Relaxed structures from a DFT study of these cases:
- bulk polar (Pca21) Hf0.5Zr0.5O2; ordered alloy, stress-free
- bulk bcc W; stress-free
- a shorted capacitor of polar (Pca21) Hf0.5Zr0.5O2 (001) between W(110) electrodes; 4 cation planes thick, ordered alloy, bcc W strained to fit the film, abrupt single-domain model

They can include metastable forms, forms that only their symmetry keeps from distorting, and reference structures, such as a clean host or a free molecule. Many lattices were held, and may come from another functional. Learned potentials proposed many of the starting structures, and made any amorphous part.

A periodic stack of film and electrode (12 Hf, 48 O, 55 W and 12 Zr atoms), relaxed in r2SCAN+rVV10 with its third lattice vector free:
127
Lattice="5.2453 0 0 0.0046 15.1053 0 -0.3449 3.6247 21.6474" pbc="T T T"
Zr 2.507 7.578 0.052
Hf 5.086 10.025 0.118
O 3.358 0.944 0.643
O 0.725 6.662 0.593
O 3.354 10.983 0.649
O 0.735 1.578 0.73
O 3.396 5.978 0.743
O 0.776 11.655 0.775
O 4.001 13.611 1.146
O 3.988 3.545 1.188
O 1.348 4.063 1.186
O 1.386 9.015 1.188
O 1.361 14.112 1.167
O 4.022 8.612 1.251
Hf 0.159 2.623 2.475
Zr 2.789 4.953 2.533
Hf 0.179 7.633 2.516
Zr 2.789 10.031 2.537
Hf 0.167 12.708 2.494
Zr 2.782 15.059 2.462
O 4.561 0.908 3.138
O 1.932 1.675 3.128
O 4.613 5.896 3.127
O 1.969 6.726 3.1
O 4.598 10.941 3.108
O 1.961 11.779 3.121
O 1.231 3.996 3.74
O 3.859 13.655 3.716
O 1.217 14.1 3.735
O 3.88 3.558 3.763
O 3.894 8.598 3.776
O 1.241 9.049 3.791
Zr 2.427 2.556 5.01
Hf 5.062 4.919 4.994
Zr 2.446 7.671 5.05
Hf 5.055 9.999 5.036
Zr 2.407 12.737 5.009
Hf 5.034 15.038 4.997
O 3.29 5.891 5.507
O 0.645 6.704 5.549
O 3.251 10.949 5.479
O 0.64 11.755 5.527
O 3.233 15.92 5.567
O 0.614 1.642 5.65
O 3.941 3.613 6.341
O 1.337 3.902 6.277
O 3.94 8.697 6.327
O 3.978 13.619 6.291
O 1.267 14.14 6.317
O 1.302 8.99 6.455
Hf 0.112 2.665 7.518
Zr 2.704 4.958 7.504
Hf 0.025 7.544 7.46
Zr 2.76 10.173 7.474
Hf 0.174 12.722 7.491
Zr 2.827 14.856 7.585
O 4.748 10.841 7.836
O 2.13 12.103 7.79
O 0.775 5.714 7.915
O 3.358 6.837 7.938
O 4.135 16.295 8.012
O 1.494 16.394 8.391
W 0.745 5.384 9.917
W 4.906 10.838 9.906
W 2.139 12.322 9.897
W 3.223 6.845 9.964
W 1.347 2.683 10.068
W 3.673 4.029 10.09
W 4.461 13.65 10.087
W 1.548 15.018 10.085
W 4.079 16.398 10.062
W 0.281 8.188 10.226
W 2.601 9.537 10.214
W 5.039 3.362 12.237
W 2.173 4.746 12.221
W 4.553 6.095 12.246
W 3.575 11.615 12.242
W 0.709 12.944 12.221
W 3.078 14.334 12.242
W 1.685 7.435 12.266
W 4.06 8.865 12.279
W 1.196 10.277 12.267
W 0.24 15.722 12.255
W 2.632 17.081 12.264
W 1.202 2.668 14.45
W 3.584 4.035 14.446
W 0.722 5.401 14.442
W 3.118 6.787 14.439
W 0.251 8.178 14.446
W 2.613 9.546 14.464
W 5.001 10.919 14.463
W 2.16 12.294 14.454
W 4.543 13.661 14.454
W 1.67 15.021 14.466
W 4.059 16.401 14.474
W 2.135 4.713 16.634
W 4.549 6.1 16.62
W 1.671 7.465 16.633
W -0.253 3.356 16.697
W 4.042 8.857 16.672
W 1.195 10.239 16.684
W 3.576 11.568 16.697
W 0.71 12.944 16.665
W 3.096 14.324 16.671
W 0.25 15.745 16.697
W 2.622 17.084 16.687
W 3.058 6.685 18.718
W 0.293 8.205 18.73
W 1.761 14.968 18.737
W 3.541 4.122 18.775
W 4.597 13.672 18.802
W 0.633 5.411 18.898
W 2.631 9.451 18.911
W 4.925 10.765 18.925
W 2.118 12.141 18.909
W 4.044 16.306 18.948
W 1.183 17.883 18.891
O 1.002 13.598 20.165
O 3.004 17.827 20.246
O 3.845 12.359 20.274
O 0.321 6.999 20.41
O 2.936 7.874 20.417
O 0.23 17.016 20.486
Zr 2.046 6.254 21.608
Hf 4.68 8.563 21.607
Zr 2.07 16.288 21.605
Hf 4.709 18.68 21.628
